Relaxed structures from a DFT study of these cases:
- an O vacancy near the interface of amorphous HfO2 on amorphous InGa3Zn2O8
- an O vacancy with added 2 F near the interface of amorphous HfO2 on amorphous InGa3Zn2O8

They can include metastable forms and reference structures, such as a clean host or a free molecule. Learned potentials proposed many of the starting structures, and made any amorphous part.

A periodic cell (F2Ga30Hf40In10O159Zn20, charge +1, net moment 1 μB), relaxed in r2SCAN:
261
Lattice="11 0 0 0 11 0 0 0 25.96" pbc="T T T"
O 6.288 8.416 0.032
Ga 0.864 4.85 0.206
O 0.612 1.327 0.362
Ga 1.814 9.353 0.552
O 4.519 5.749 0.743
O 4.274 10.984 0.66
O 0.502 8.082 0.854
O 3.445 8.455 0.913
Zn 4.766 1.887 0.98
O 10.279 5.842 0.96
In 9.728 2.432 1.081
O 7.699 9.96 1.343
Zn 7.276 0.852 1.719
O 1.84 5.515 1.685
O 7.182 5.864 1.716
Zn 7.089 7.962 1.782
In 9.815 9.801 1.82
O 1.067 10.377 1.935
Ga 1.408 1.299 2.11
O 6.236 2.603 2.139
Zn 5.728 4.558 2.09
Ga 4.506 9.764 2.083
O 3.163 2.024 2.166
Ga 0.529 6.779 2.283
O 9.011 7.783 2.33
O 0.6 3.04 2.366
O 9.35 0.846 2.454
O 8.9 3.72 2.542
Ga 8.906 5.606 2.525
In 3.484 6.753 2.471
Zn 2.64 3.834 2.697
O 5.246 8.072 2.847
O 5.783 0.053 2.961
O 1.731 7.863 3.161
O 4.259 4.865 3.371
O 3.374 10.159 3.489
Zn 7.585 2.84 3.628
O 10.599 5.804 3.563
Zn 4.063 1.01 3.692
Ga 1.529 9.673 3.727
Ga 0.178 4.071 3.876
O 10.325 9.627 3.97
O 1.197 0.756 4.055
O 8.188 6.04 4.286
Ga 6.761 10.639 4.442
In 10.11 0.781 4.488
In 9.072 7.942 4.49
O 1.907 4.266 4.563
Ga 5.474 7.863 4.695
O 7.116 8.877 4.683
O 3.491 6.864 4.838
O 8.037 0.967 4.896
O 10.24 2.948 4.993
O 6.627 3.535 5.094
O 3.69 1.993 5.24
Ga 3.49 5.018 5.161
Ga 7.227 5.171 5.541
O 1.645 9.322 5.587
O 5.908 6.416 5.703
O 5.879 0.245 5.94
In 1.929 1.236 6.016
Zn 5.084 2.881 6.149
Ga 2.764 7.996 6.071
O 4.582 8.657 6.306
O 10.854 0.33 6.532
O 9.729 7.904 6.459
Ga 7.491 1.087 6.73
Zn 0.038 9.306 6.671
Ga 10.453 3.37 6.76
O 4.124 4.519 6.841
Ga 4.767 10.341 7.065
O 10.542 5.13 7.199
O 1.079 2.673 7.291
O 7.936 5.158 7.27
O 3.091 0.036 7.385
Zn 5.635 7.2 7.398
O 9.103 2.287 7.531
O 6.332 2.297 7.551
Ga 9.153 6.566 7.588
O 2.077 7.343 7.641
O 8.364 10.729 7.714
Ga 9.969 0.602 8.191
Zn 0.945 5.827 8.202
O 7.391 7.574 8.242
O 5.848 10.287 8.531
In 7.726 3.557 8.647
O 0.476 9.8 8.604
Ga 4.221 4.645 8.784
Ga 7.509 9.377 8.78
O 4.592 6.589 8.913
Ga 2.264 10.373 8.903
Zn 1.713 2.669 9.027
Zn 5.493 1.445 9.077
O 3.767 2.875 9.131
O 10.249 6.836 9.159
Ga 2.846 7.355 9.387
O 3.491 9.115 9.489
O 2.369 5.439 9.556
O 6.077 4.543 9.714
O 1.894 0.807 9.941
O 9.971 1.007 10.005
O 7.189 1.902 10.027
Ga 10.798 8.687 9.956
O 9.011 9.235 9.971
In 6.424 6.626 10.143
O 4.594 0.572 10.442
O 8.878 4.139 10.392
O 6.503 8.855 10.519
Ga 9.601 5.833 10.622
O 1.373 7.803 10.564
Ga 4.881 9.804 10.613
O 1.152 3.167 10.788
Ga 8.39 0.915 11.013
In 3.34 2.028 11.13
Zn 0.51 0.46 11.195
O 8.229 6.849 11.198
Zn 7.186 3.401 11.4
Ga 1.835 4.859 11.372
Ga 8.102 8.771 11.614
O 3.538 4.067 11.682
O 10.989 5.338 11.684
O 0.106 9.604 11.778
O 5.272 6.663 11.886
In 10.303 3.136 12.094
O 8.315 10.556 12.23
O 4.449 9.34 12.341
O 8.367 2.166 12.442
Ga 4.641 5.152 12.544
Ga 1.134 8.109 12.465
F 5.98 0.982 12.632
O 2.113 6.374 12.786
O 2.916 1.081 12.891
O 0.066 1.302 12.912
F 6.082 3.965 12.934
Zn 5.709 8.116 13.146
O 7.609 8.224 13.333
O 1.203 3.75 13.41
O 10.594 7.466 13.394
Zn 10.093 10.487 13.357
Zn 3.469 10.33 13.572
O 9.564 4.321 13.739
Hf 0.18 5.553 13.854
O 2.112 8.708 14.021
Hf 7.258 0.98 14.137
Hf 1.71 2.006 14.164
O 4.237 5.332 14.314
Zn 9.027 7.65 14.578
Hf 3.105 7.019 14.682
O 8.667 10.754 14.835
O 4.905 7.955 14.914
O 0.159 10.516 15.034
O 5.691 2.044 15.105
O 6.003 10.555 15.235
O 8.508 2.25 15.305
O 1.585 5.783 15.327
Hf 5.104 3.89 15.422
O 2.948 10.949 15.361
O 3.093 2.93 15.516
O 6.902 4.93 15.648
O 9.958 5.988 15.59
Hf 8.796 4.232 15.685
O 0.634 1.891 15.87
Hf 9.863 0.848 16.078
Hf 1.447 9.504 16.12
O 7.968 7.939 16.151
Hf 4.63 0.632 16.332
Hf 6.139 8.807 16.374
O 2.649 7.768 16.566
O 10.903 8.12 16.765
O 10.896 4.068 16.945
Hf 0.548 6.186 17.035
Hf 1.794 3.01 17.204
O 5.081 4.117 17.337
O 4.673 9.829 17.486
O 5.424 7.258 17.591
O 9.936 10.422 17.552
O 5.974 1.22 17.749
O 8.36 4.355 17.675
Hf 9.043 8.539 17.814
O 3.44 1.815 17.894
O 9.484 1.875 17.876
Hf 6.733 5.627 17.905
O 2.023 10.187 17.866
O 2.079 4.886 17.989
O 7.299 9.65 18.01
Hf 3.599 8.124 18.403
O 0.98 1.831 18.689
O 8.132 6.872 18.721
Hf 9.999 3.681 18.831
Hf 5.214 2.809 18.929
O 10.68 5.791 18.868
O 1.629 7.58 19.021
Hf 10.121 0.515 19.247
Hf 6.519 0.046 19.367
Hf 2.635 0.503 19.357
O 6.092 4.735 19.558
O 3.805 6.458 19.648
O 10.07 8.424 19.59
O 6.929 2.115 19.884
Hf 1.751 5.675 19.907
O 4.624 0.966 20.039
O 3.38 9.471 20.015
O 8.803 4.545 20.216
O 0.769 10.773 20.208
O 8.428 10.839 20.17
O 0.681 3.973 20.309
Hf 9.417 6.493 20.448
O 9.815 2.146 20.479
O 4.103 3.464 20.481
Hf 0.869 8.774 20.55
O 6.177 9.806 21.001
O 2.331 1.623 21.162
Hf 4.703 5.352 21.209
Hf 7.615 3.324 21.329
O 0.366 6.788 21.285
O 8.048 7.699 21.353
Hf 0.534 2.375 21.512
O 2.633 5.614 21.742
Hf 4.369 9.068 21.852
Hf 8.14 9.639 21.855
O 5.285 7.21 22.015
O 10.28 9.462 21.983
Hf 4.166 2.033 22.055
O 6.595 4.923 22.057
O 2.285 8.449 22.099
O 6.188 2.175 22.532
O 9.098 5.677 22.451
O 4.19 10.974 22.528
O 4.203 4.006 22.934
O 8.669 2.835 22.986
Hf 7.231 6.684 22.962
O 0.446 3.515 23.136
Hf 1.629 6.778 23.081
O 0.416 0.963 23.228
O 7.231 8.716 23.534
O 8.688 10.784 23.52
Hf 10.691 10.178 23.782
Hf 9.627 4.409 23.914
O 3.156 1.725 24.04
O 0.348 8.217 23.992
O 4.278 8.929 24.012
Hf 7.08 2.207 24.413
O 3.099 6.382 24.415
O 0.314 5.803 24.524
O 5.796 5.988 24.488
Hf 3.908 10.863 24.56
O 6.054 0.316 24.682
Hf 1.246 2.201 24.655
O 8.503 6.523 24.729
Hf 4.126 4.5 24.82
O 1.901 10.286 24.945
O 8.03 3.902 25.134
Hf 7.502 9.99 25.161
O 5.409 3.014 25.416
Hf 10.195 7.361 25.405
Hf 4.633 7.473 25.361
O 10.669 3.505 25.537
O 2.321 3.831 25.489
O 9.604 9.421 25.526
Zn 7.189 5.475 25.819
O 8.181 1.24 25.897

A periodic cell (F2Ga30Hf40In10O159Zn20, charge +2), relaxed in r2SCAN:
261
Lattice="11 0 0 0 11 0 0 0 25.96" pbc="T T T"
O 6.293 8.374 0.02
Ga 0.848 4.842 0.201
O 0.597 1.327 0.376
Ga 1.798 9.341 0.543
O 4.515 5.725 0.729
O 4.273 10.974 0.658
O 0.474 8.078 0.859
O 3.432 8.435 0.907
Zn 4.744 1.882 0.97
O 10.259 5.832 0.969
In 9.72 2.416 1.091
O 7.658 9.944 1.334
Zn 7.247 0.83 1.713
O 1.825 5.504 1.683
O 7.171 5.841 1.701
Zn 7.071 7.939 1.776
In 9.79 9.781 1.815
O 1.047 10.365 1.925
Ga 1.389 1.286 2.119
O 6.217 2.584 2.139
Zn 5.704 4.546 2.071
Ga 4.488 9.745 2.079
O 3.145 2.014 2.169
Ga 0.508 6.758 2.284
O 8.972 7.768 2.337
O 0.58 3.029 2.389
O 9.311 0.821 2.459
O 8.873 3.697 2.55
Ga 8.884 5.583 2.531
In 3.469 6.741 2.463
Zn 2.608 3.826 2.697
O 5.234 8.052 2.852
O 5.771 0.034 2.968
O 1.706 7.844 3.169
O 4.241 4.849 3.367
O 3.348 10.139 3.477
Zn 7.56 2.817 3.638
O 10.573 5.785 3.573
Zn 4.046 0.988 3.681
Ga 1.492 9.659 3.709
Ga 0.153 4.05 3.911
O 1.154 0.73 4.05
O 10.303 9.596 3.96
O 8.149 6.01 4.295
In 10.071 0.746 4.499
In 9.062 7.906 4.503
Ga 6.736 10.602 4.456
O 1.892 4.264 4.572
Ga 5.471 7.827 4.705
O 7.104 8.843 4.694
O 3.471 6.854 4.839
O 8.006 0.93 4.922
O 10.222 2.905 5.013
O 6.609 3.491 5.118
Ga 3.486 5.006 5.16
O 3.66 1.916 5.258
Ga 7.202 5.136 5.563
O 1.627 9.361 5.582
O 5.863 6.369 5.718
O 5.844 0.203 5.951
In 1.889 1.145 6.01
Ga 2.757 8.03 6.035
Zn 5.056 2.818 6.146
O 4.57 8.633 6.324
O 9.737 7.858 6.468
O 10.79 0.27 6.565
Zn 0.031 9.266 6.71
Ga 7.443 1.049 6.751
Ga 10.439 3.304 6.794
O 4.094 4.452 6.834
Ga 4.729 10.317 7.084
O 10.435 5.088 7.15
O 1.077 2.6 7.282
O 7.859 5.143 7.311
Zn 5.603 7.137 7.432
O 3.044 10.991 7.438
O 6.275 2.247 7.576
O 9.061 2.25 7.563
Ga 9.053 6.578 7.62
O 2.006 7.438 7.61
O 8.289 10.679 7.753
Zn 0.895 5.874 7.919
Ga 9.885 0.56 8.213
O 7.361 7.577 8.219
O 5.777 10.307 8.58
In 7.686 3.537 8.685
O 0.421 9.775 8.688
Ga 4.186 4.556 8.758
Ga 7.441 9.339 8.836
O 4.497 6.536 8.921
Ga 2.217 10.302 8.949
Zn 1.805 2.409 8.993
Zn 5.477 1.369 9.136
O 3.784 2.754 9.185
O 10.177 6.837 9.177
O 2.228 5.367 9.284
Ga 2.77 7.305 9.359
O 3.448 9.064 9.545
O 5.991 4.51 9.651
O 9.841 0.889 10.041
O 7.138 1.936 10.024
Ga 10.728 8.631 10.022
O 2.025 0.725 10.069
O 8.937 9.241 10.107
In 6.293 6.526 10.237
O 0.662 3.046 10.456
O 8.764 4.145 10.488
O 6.406 8.729 10.494
O 1.347 7.745 10.617
O 4.846 0.522 10.711
Ga 9.525 5.834 10.65
Ga 4.829 9.717 10.67
Ga 1.498 4.606 10.858
Ga 8.245 0.875 11.017
Zn 0.465 0.488 11.126
O 8.13 6.821 11.198
In 3.539 1.999 11.303
O 3.181 4.138 11.434
Zn 6.94 3.452 11.508
O 0.007 5.37 11.649
Ga 7.957 8.754 11.675
O 0.111 9.592 11.848
O 5.08 6.566 11.922
In 10.094 3.114 12.034
F 5.225 2.828 12.239
O 7.742 10.609 12.24
O 4.487 9.281 12.426
O 8.172 2.111 12.473
Ga 3.846 5.396 12.513
Ga 1.17 8.082 12.524
O 10.893 1.292 12.803
O 2.826 0.917 12.929
O 2.277 6.436 12.943
F 6.764 4.51 13.209
Zn 5.7 7.942 13.195
O 1.257 3.652 13.298
O 10.657 7.366 13.394
O 7.601 8.157 13.377
Zn 10.313 10.416 13.435
Zn 3.49 10.223 13.683
O 9.714 4.226 13.797
Hf 0.328 5.466 13.837
Hf 7.39 0.859 14.099
Hf 1.515 1.886 14.091
O 2.094 8.67 14.15
O 4.255 5.264 14.325
Zn 8.96 7.409 14.555
O 5.76 2.132 14.743
O 8.898 10.711 14.744
Hf 3.184 7.022 14.854
Hf 5.749 4.122 14.998
O 4.958 7.974 14.987
O 0.527 10.856 15.007
O 6.075 10.67 15.249
O 8.464 2.183 15.32
O 1.678 5.664 15.391
O 2.988 2.458 15.474
O 10.086 5.97 15.575
O 3.287 10.625 15.559
O 7.327 5.166 15.661
O 0.371 2.237 15.756
Hf 9.112 4.134 15.808
Hf 9.927 0.891 16.102
Hf 4.574 1.082 16.097
O 7.964 7.956 16.148
Hf 1.496 9.537 16.197
Hf 6.187 8.939 16.445
O 2.661 7.747 16.672
O 10.974 8.124 16.695
O 5.39 4.011 16.978
Hf 1.81 3.039 17.127
O 10.928 4.156 17.052
Hf 0.655 6.22 17.071
O 5.47 7.247 17.545
O 10.233 10.414 17.478
O 5.918 1.254 17.606
O 8.428 4.294 17.727
Hf 9.15 8.549 17.741
Hf 6.846 5.688 17.785
O 9.486 1.842 17.886
O 3.48 1.945 17.884
O 7.538 9.804 17.875
O 2.183 10.141 17.919
O 2.159 4.87 18.017
O 4.984 9.747 17.982
Hf 3.674 8.156 18.473
O 1.026 1.841 18.553
O 8.243 6.901 18.665
Hf 5.265 2.904 18.775
Hf 10.039 3.666 18.898
O 10.742 5.804 18.905
O 1.649 7.568 19.035
Hf 6.394 10.993 19.228
Hf 10.057 0.438 19.253
Hf 2.652 0.569 19.323
O 6.041 4.824 19.394
O 10.127 8.498 19.555
O 3.832 6.501 19.676
O 6.896 2.135 19.787
Hf 1.76 5.656 19.92
O 4.609 0.973 19.994
O 3.247 9.463 20.127
O 8.35 10.84 20.137
O 0.764 10.836 20.185
O 0.694 3.945 20.34
O 8.827 4.56 20.252
O 4.177 3.474 20.418
Hf 9.459 6.532 20.44
O 9.831 2.112 20.46
Hf 0.96 8.818 20.548
O 6.135 9.783 20.946
O 2.338 1.658 21.142
Hf 4.74 5.344 21.166
Hf 7.622 3.262 21.286
O 0.393 6.82 21.284
O 8.05 7.709 21.318
Hf 0.526 2.327 21.541
O 2.663 5.623 21.74
Hf 8.095 9.653 21.811
Hf 4.366 9.07 21.874
Hf 4.193 2.031 21.985
O 6.633 4.908 21.966
O 5.297 7.198 22.018
O 10.265 9.497 21.952
O 2.273 8.457 22.18
O 6.213 2.158 22.501
O 9.128 5.714 22.453
O 4.203 10.985 22.522
O 4.227 3.989 22.892
Hf 7.226 6.679 22.931
O 8.69 2.821 22.952
O 0.453 3.5 23.144
Hf 1.61 6.778 23.084
O 0.409 0.949 23.233
O 7.202 8.706 23.504
O 8.649 10.782 23.504
Hf 10.653 10.166 23.762
Hf 9.628 4.397 23.894
O 3.148 1.733 24.03
O 0.306 8.209 23.987
O 4.283 8.935 24.026
Hf 7.083 2.188 24.395
O 3.091 6.363 24.412
O 0.3 5.798 24.532
O 5.785 5.962 24.458
Hf 3.897 10.876 24.554
O 6.046 0.312 24.677
Hf 1.246 2.19 24.665
O 8.477 6.524 24.72
Hf 4.118 4.474 24.788
O 1.897 10.288 24.947
O 8.013 3.897 25.09
Hf 7.476 9.963 25.137
Hf 4.619 7.45 25.345
O 5.406 2.999 25.4
Hf 10.168 7.35 25.406
O 10.649 3.499 25.538
O 2.312 3.826 25.485
O 9.567 9.41 25.52
Zn 7.171 5.461 25.8
O 8.165 1.238 25.909

A periodic cell (F2Ga30Hf40In10O159Zn20, charge +2), relaxed in r2SCAN:
261
Lattice="11 0 0 0 11 0 0 0 25.96" pbc="T T T"
O 6.299 8.407 0.031
Ga 0.864 4.848 0.21
O 0.607 1.326 0.366
Ga 1.815 9.352 0.552
O 4.523 5.745 0.739
O 4.281 10.985 0.659
O 0.494 8.088 0.862
O 3.448 8.454 0.908
Zn 4.762 1.889 0.98
O 10.28 5.843 0.967
In 9.726 2.43 1.083
O 7.687 9.957 1.347
Zn 7.266 0.844 1.722
O 1.845 5.515 1.686
O 7.186 5.865 1.713
Zn 7.093 7.96 1.778
In 9.821 9.799 1.818
O 1.074 10.379 1.936
Ga 1.408 1.3 2.112
O 6.239 2.6 2.142
Zn 5.733 4.559 2.091
Ga 4.508 9.764 2.081
O 3.164 2.027 2.168
Ga 0.536 6.778 2.286
O 8.999 7.786 2.328
O 0.6 3.043 2.371
O 9.341 0.84 2.453
O 8.891 3.717 2.541
Ga 8.911 5.602 2.526
In 3.49 6.754 2.468
Zn 2.644 3.837 2.698
O 5.252 8.074 2.842
O 5.789 0.058 2.965
O 1.739 7.865 3.159
O 4.265 4.867 3.371
O 3.381 10.16 3.489
Zn 7.592 2.829 3.641
O 10.602 5.805 3.566
Zn 4.064 1.011 3.691
Ga 1.534 9.674 3.726
Ga 0.187 4.073 3.886
O 10.325 9.622 3.966
O 1.196 0.755 4.054
O 8.19 6.037 4.284
In 10.108 0.778 4.488
In 9.068 7.942 4.492
Ga 6.76 10.639 4.453
O 1.918 4.268 4.566
Ga 5.472 7.864 4.694
O 7.114 8.877 4.685
O 3.496 6.872 4.836
O 8.036 0.971 4.899
O 10.241 2.948 4.993
O 6.633 3.529 5.106
O 3.691 1.983 5.246
Ga 3.5 5.027 5.164
Ga 7.228 5.172 5.542
O 1.649 9.329 5.587
O 5.904 6.412 5.697
O 5.883 0.246 5.953
In 1.925 1.225 6.017
Zn 5.082 2.88 6.149
Ga 2.768 8.003 6.072
O 4.586 8.659 6.312
O 10.847 0.327 6.529
O 9.731 7.901 6.457
Ga 7.495 1.093 6.737
Zn 0.038 9.303 6.666
Ga 10.451 3.365 6.762
O 4.126 4.516 6.844
Ga 4.767 10.342 7.075
O 10.536 5.123 7.208
O 1.077 2.665 7.291
O 7.928 5.167 7.275
O 3.09 0.038 7.391
Zn 5.641 7.197 7.394
O 9.094 2.283 7.528
O 6.322 2.299 7.561
Ga 9.152 6.569 7.59
O 2.077 7.349 7.641
O 8.357 10.729 7.723
Ga 9.969 0.592 8.193
Zn 0.946 5.83 8.193
O 7.387 7.586 8.243
In 7.73 3.563 8.646
O 0.463 9.805 8.604
O 5.837 10.309 8.556
Ga 4.223 4.646 8.787
Ga 7.507 9.383 8.795
O 4.595 6.588 8.911
Ga 2.253 10.368 8.902
Zn 1.714 2.658 9.024
Zn 5.479 1.463 9.084
O 3.779 2.867 9.133
O 10.251 6.841 9.158
Ga 2.85 7.356 9.385
O 3.491 9.119 9.487
O 2.373 5.438 9.55
O 6.081 4.541 9.725
O 1.895 0.801 9.946
O 9.968 1.014 10.004
O 7.181 1.901 10.026
Ga 10.79 8.681 9.954
O 9.007 9.241 9.988
In 6.423 6.631 10.144
O 8.885 4.132 10.389
O 4.602 0.592 10.461
O 6.503 8.861 10.528
Ga 9.602 5.83 10.617
O 1.373 7.808 10.562
Ga 4.883 9.813 10.6
O 1.175 3.162 10.789
Ga 8.389 0.916 11.012
In 3.321 2.036 11.143
Zn 0.503 0.452 11.192
O 8.229 6.843 11.19
Zn 7.179 3.41 11.394
Ga 1.842 4.865 11.367
Ga 8.102 8.764 11.634
O 3.546 4.075 11.677
O 10.993 5.329 11.677
O 0.101 9.602 11.784
O 5.26 6.678 11.88
In 10.301 3.137 12.086
O 8.32 10.565 12.239
O 4.443 9.352 12.335
O 8.355 2.174 12.436
Ga 4.646 5.162 12.543
Ga 1.13 8.108 12.463
F 5.977 0.969 12.634
O 2.11 6.375 12.783
O 2.917 1.071 12.901
O 0.058 1.305 12.904
F 6.082 3.972 12.937
Zn 5.711 8.129 13.14
O 7.605 8.222 13.343
O 1.205 3.744 13.412
O 10.592 7.463 13.397
Zn 10.08 10.481 13.358
Zn 3.465 10.324 13.58
O 9.564 4.321 13.735
Hf 0.182 5.55 13.848
O 2.11 8.713 14.017
Hf 7.259 0.975 14.13
Hf 1.698 1.999 14.165
O 4.235 5.337 14.314
Zn 8.999 7.621 14.565
Hf 3.103 7.021 14.678
O 8.668 10.744 14.844
O 4.899 7.968 14.905
O 0.165 10.536 15.02
O 5.697 2.043 15.1
O 6.003 10.557 15.232
O 8.512 2.247 15.296
O 1.585 5.784 15.325
Hf 5.104 3.89 15.415
O 2.949 10.941 15.363
O 3.095 2.918 15.514
O 6.9 4.932 15.644
O 9.954 5.989 15.585
Hf 8.792 4.23 15.678
O 0.632 1.892 15.877
Hf 9.86 0.852 16.083
Hf 1.436 9.501 16.121
O 7.963 7.92 16.159
Hf 4.633 0.642 16.331
Hf 6.142 8.81 16.367
O 2.644 7.775 16.558
O 10.902 8.119 16.761
O 10.893 4.068 16.936
Hf 0.546 6.185 17.029
Hf 1.8 3.009 17.204
O 5.08 4.115 17.33
O 4.682 9.836 17.487
O 9.955 10.421 17.549
O 5.417 7.264 17.587
O 5.976 1.224 17.747
O 8.36 4.357 17.668
Hf 9.044 8.538 17.814
O 3.441 1.814 17.894
O 9.477 1.873 17.877
Hf 6.734 5.635 17.892
O 2.037 10.175 17.864
O 2.078 4.886 17.985
O 7.306 9.657 18
Hf 3.595 8.143 18.392
O 0.979 1.83 18.686
O 8.131 6.873 18.721
Hf 9.996 3.681 18.826
Hf 5.216 2.814 18.927
O 10.682 5.79 18.864
O 1.633 7.58 19.023
Hf 10.122 0.515 19.248
Hf 6.519 0.046 19.363
Hf 2.635 0.503 19.359
O 6.082 4.75 19.547
O 3.806 6.464 19.645
O 10.072 8.421 19.59
O 6.928 2.117 19.888
Hf 1.748 5.67 19.901
O 4.623 0.967 20.039
O 3.379 9.472 20.018
O 8.798 4.544 20.207
O 0.77 10.77 20.203
O 8.428 10.837 20.167
O 0.679 3.972 20.309
Hf 9.418 6.489 20.445
O 9.811 2.148 20.481
O 4.103 3.465 20.477
Hf 0.869 8.772 20.553
O 6.179 9.805 20.999
O 2.327 1.624 21.161
Hf 4.715 5.35 21.203
Hf 7.63 3.315 21.334
O 0.37 6.782 21.286
O 8.053 7.696 21.355
Hf 0.531 2.376 21.517
O 2.647 5.621 21.734
Hf 4.373 9.067 21.851
Hf 8.142 9.637 21.852
Hf 4.164 2.029 22.049
O 5.291 7.208 22.012
O 10.283 9.462 21.984
O 6.601 4.916 22.051
O 2.286 8.446 22.102
O 9.099 5.665 22.446
O 6.186 2.18 22.536
O 4.189 10.973 22.525
O 4.204 4.01 22.929
O 8.672 2.828 22.996
Hf 7.234 6.678 22.958
O 0.449 3.517 23.139
Hf 1.626 6.78 23.083
O 0.414 0.964 23.229
O 7.234 8.711 23.534
O 8.687 10.783 23.52
Hf 10.692 10.178 23.784
Hf 9.626 4.41 23.921
O 3.156 1.727 24.037
O 0.35 8.216 23.997
O 4.284 8.93 24.012
Hf 7.075 2.203 24.413
O 3.1 6.381 24.414
O 0.315 5.803 24.529
O 5.798 5.986 24.484
Hf 3.907 10.864 24.558
O 6.053 0.314 24.676
Hf 1.246 2.2 24.657
O 8.509 6.509 24.725
Hf 4.123 4.5 24.824
O 1.901 10.288 24.946
O 8.03 3.893 25.144
Hf 7.501 9.987 25.153
O 5.406 3.013 25.416
Hf 10.194 7.359 25.409
Hf 4.634 7.472 25.355
O 10.669 3.504 25.541
O 2.321 3.83 25.491
O 9.599 9.419 25.529
Zn 7.186 5.47 25.816
O 8.17 1.229 25.909
